Relaxed structures from a DFT study of H on As's site in In3AlAs4 (P-43m)

They can include metastable forms and reference structures, such as a clean host or a free molecule. Learned potentials proposed many of the starting structures, and made any amorphous part.

A periodic cell (Al6As23HIn18, charge -3, net moment 1 μB), relaxed in DD-RSH-CAM:
48
Lattice="-5.9727 -5.9727 5.9727 -5.9727 5.9727 5.9727 -5.9727 0 -11.9455" pbc="T T T"
In -8.951 -0.026 -8.842
As -7.371 1.515 -7.431
As -10.42 -1.537 -7.245
Al -6.023 0.008 -6.015
In -8.925 3.01 -5.95
Al -11.925 -0.051 -5.947
In -9.128 -3.362 -5.519
H -11.122 -4.965 -5.232
As -7.419 -1.418 -4.576
As -4.589 1.491 -4.6
As -13.226 -1.543 -4.456
As -10.515 1.451 -4.535
In -11.497 -3.357 -3.17
In -3.058 0.034 -3.06
In -6.014 -2.925 -2.961
In -14.808 -0.026 -2.98
In -8.958 -0.014 -2.97
In -11.928 3.013 -2.947
As -10.472 4.7 -1.535
As -10.563 -1.417 -1.432
As -4.534 -1.397 -1.407
As -13.392 1.506 -1.384
As -7.399 1.481 -1.427
In -9.032 3.052 -0.07
In -8.936 -2.915 -0.02
Al -11.978 0.005 -0.015
Al -5.964 0.059 0.009
As -1.448 -1.417 1.438
As -4.494 1.422 1.447
As -10.551 1.481 1.428
As -7.421 4.549 1.408
As -7.366 -1.381 1.459
As -13.495 -1.273 1.491
In -15.239 0.573 2.688
In -12.007 -2.899 2.932
In -5.92 -2.937 3.041
In -8.978 0.053 2.982
In -5.964 2.984 2.965
As -7.475 -4.529 4.464
As -13.406 1.437 4.528
As -10.525 -1.406 4.556
As -7.386 1.431 4.565
Al -6.064 5.946 5.863
In -8.912 -2.935 6.004
Al -11.967 0.053 5.966
In -8.971 2.979 6.008
As -10.508 1.406 7.451
As -10.51 -1.432 10.48

A periodic cell (Al6As23HIn18, charge -2, net moment 2 μB), relaxed in DD-RSH-CAM:
48
Lattice="-5.9727 -5.9727 5.9727 -5.9727 5.9727 5.9727 -5.9727 0 -11.9455" pbc="T T T"
In -8.92 -0.016 -8.871
As -7.283 1.525 -7.508
As -10.441 -1.485 -7.274
Al -11.931 -0.015 -5.952
Al -6.002 0.023 -6.025
In -8.899 2.989 -5.996
In -9.2 -3.198 -5.491
H -11.117 -5.093 -5.141
As -7.405 -1.397 -4.56
As -4.587 1.498 -4.585
As -13.246 -1.498 -4.471
As -10.509 1.463 -4.534
In -11.445 -3.2 -3.228
In -5.994 -2.936 -2.968
In -8.942 0.022 -2.965
In -3.043 0.049 -3.04
In -14.828 -0.019 -2.943
In -11.969 2.988 -2.926
As -10.491 4.671 -1.529
As -10.528 -1.394 -1.418
As -4.532 -1.399 -1.417
As -7.385 1.487 -1.418
As -13.464 1.521 -1.298
In -9.005 3.061 -0.06
In -8.925 -2.928 -0.007
Al -11.987 0.018 -0.005
Al -5.957 0.043 0.009
As -4.495 1.417 1.446
As -10.533 1.48 1.417
As -7.419 4.564 1.418
As -7.36 -1.394 1.461
As -13.484 -1.298 1.47
In -15.179 0.467 2.755
In -5.919 -2.952 3.042
In -11.993 -2.891 2.957
In -8.966 0.046 2.977
In -5.971 2.976 2.953
As -7.445 -4.538 4.496
As -13.38 1.44 4.543
As -4.54 4.514 4.505
As -10.507 -1.401 4.561
As -7.392 1.438 4.556
Al -6.058 5.897 5.887
In -8.911 -2.947 6.007
Al -11.95 0.042 5.98
In -8.991 2.962 5.994
As -7.438 4.512 7.408
As -10.501 1.399 7.461

A periodic cell (Al6As23HIn18), relaxed in HSE06:
48
Lattice="-5.9727 -5.9727 5.9727 -5.9727 5.9727 5.9727 -5.9727 0 -11.9455" pbc="T T T"
In -9.024 -0.162 -8.813
As -7.443 1.385 -7.386
As -10.424 -1.679 -7.126
Al -5.875 -0.008 -6.057
Al -11.885 -0.058 -5.934
In -8.961 3.035 -5.942
In -8.863 -3.369 -5.523
H -11.715 -4.729 -4.69
As -7.268 -1.457 -4.603
As -4.52 1.457 -4.58
As -10.475 1.421 -4.521
In -8.836 -0.032 -3.063
In -12.068 -3.028 -2.996
In -2.997 -0.009 -3.034
In -11.867 3.032 -2.952
In -14.907 0.017 -2.881
As -10.35 4.77 -1.676
As -10.393 -1.536 -1.552
As -7.352 1.427 -1.452
As -4.475 -1.421 -1.398
As -13.285 1.441 -1.394
As -16.542 -1.295 -1.265
Al -11.83 -0.066 -0.093
In -8.92 3.086 -0.137
In -8.85 -3.032 -0.023
Al -5.931 0.018 0.037
Al -0.245 0.088 0.135
As -10.427 1.459 1.334
As -7.336 -1.457 1.449
As -13.307 -1.392 1.384
As -7.374 4.537 1.424
As -4.527 1.409 1.562
In -14.829 0.44 2.601
In -8.903 0.022 2.942
In -11.92 -2.96 2.97
In -11.831 3.002 2.982
In -5.921 -2.992 3.065
In -5.956 3.052 3.076
As -7.479 -4.529 4.507
As -10.476 -1.412 4.524
As -13.265 1.426 4.511
As -7.346 1.391 4.57
In -9.01 -3.02 5.988
Al -11.905 -0.01 5.978
In -8.953 2.913 5.988
As -7.442 -1.44 7.404
As -10.496 1.399 7.456
As -7.48 4.464 7.476

A periodic cell (Al6As23HIn18), relaxed in DD-RSH-CAM:
48
Lattice="-5.9727 -5.9727 5.9727 -5.9727 5.9727 5.9727 -5.9727 0 -11.9455" pbc="T T T"
In -9.007 -0.166 -8.855
As -7.431 1.381 -7.394
As -10.402 -1.661 -7.132
Al -5.877 -0.005 -6.052
Al -11.868 -0.054 -5.943
In -8.972 3.014 -5.941
In -8.909 -3.365 -5.503
H -11.405 -4.949 -4.9
As -7.284 -1.451 -4.614
As -4.551 1.463 -4.571
As -10.5 1.428 -4.508
In -8.828 -0.002 -3.075
In -3.008 -0.005 -3.045
In -14.916 0.022 -2.912
In -11.902 3.042 -2.94
In -12.105 -2.799 -2.765
As -10.371 4.779 -1.677
As -10.343 -1.428 -1.437
As -4.477 -1.417 -1.393
As -13.319 1.447 -1.376
As -7.357 1.437 -1.44
As -16.527 -1.369 -1.347
In -8.947 3.093 -0.143
In -8.84 -3.052 0.016
Al -11.853 -0.008 -0.033
Al -5.939 0.006 0.024
Al -0.172 0.009 0.054
As -13.344 -1.37 1.397
As -10.447 1.492 1.369
As -7.387 4.527 1.415
As -7.334 -1.449 1.459
As -4.532 1.38 1.534
In -14.891 0.472 2.594
In -8.918 0.02 2.949
In -11.937 -2.934 2.982
In -11.861 3.023 3.008
In -5.964 3.009 3.034
In -5.919 -2.981 3.081
As -7.458 -4.563 4.495
As -10.464 -1.42 4.548
As -13.288 1.406 4.513
As -7.346 1.375 4.57
In -8.983 -3.062 5.99
Al -11.919 -0.021 5.979
In -8.964 2.895 5.985
As -7.419 -1.445 7.395
As -7.47 4.455 7.431
As -10.525 1.399 7.45

A periodic cell (Al6As23HIn18, charge +1, atomic moments summing to 0.5 μB), relaxed in r2SCAN+rVV10:
48
Lattice="-5.9727 -5.9727 5.9727 -5.9727 5.9727 5.9727 -5.9727 0 -11.9455" pbc="T T T"
As -7.436 1.381 -7.409
As -10.469 -1.557 -7.266
Al -11.903 -0.02 -5.962
Al -5.913 0.019 -6.009
In -9.002 2.989 -5.976
In -8.865 -3.111 -5.799
H -11.089 -5.026 -4.988
As -7.326 -1.406 -4.539
As -10.527 1.432 -4.519
As -4.554 1.457 -4.538
In -5.907 -2.949 -2.963
In -8.9 0.036 -3.026
In -2.994 0.005 -3.007
In -11.946 3.026 -2.968
In -12.148 -2.757 -2.747
As -10.461 4.679 -1.57
As -10.396 -1.406 -1.407
As -4.499 -1.413 -1.406
As -13.362 1.403 -1.43
As -7.38 1.445 -1.426
In -8.954 3.056 -0.08
In -8.899 -3.021 0.045
Al -11.893 0.018 -0.011
Al -5.956 0.001 0.009
Al -0.053 -0.001 0.016
As -13.37 -1.403 1.368
As -7.367 -1.43 1.448
As -10.482 1.486 1.397
As -7.408 4.544 1.419
As -4.55 1.406 1.482
In -14.862 0.206 2.826
In -5.959 -2.989 3.027
In -11.959 -2.947 2.992
In -3.026 -0.099 3.009
In -8.94 0.018 2.961
In -5.99 2.991 2.998
As -7.417 -4.557 4.526
As -10.5 -1.413 4.534
As -13.317 1.46 4.545
As -7.375 1.4 4.553
As -4.572 4.558 4.555
In -8.994 -3.046 5.955
Al -11.938 -0.013 5.981
In -8.95 2.944 5.97
As -7.418 -1.45 7.36
As -10.525 1.434 7.414
As -7.428 4.511 7.406
In -8.984 -0.007 8.961
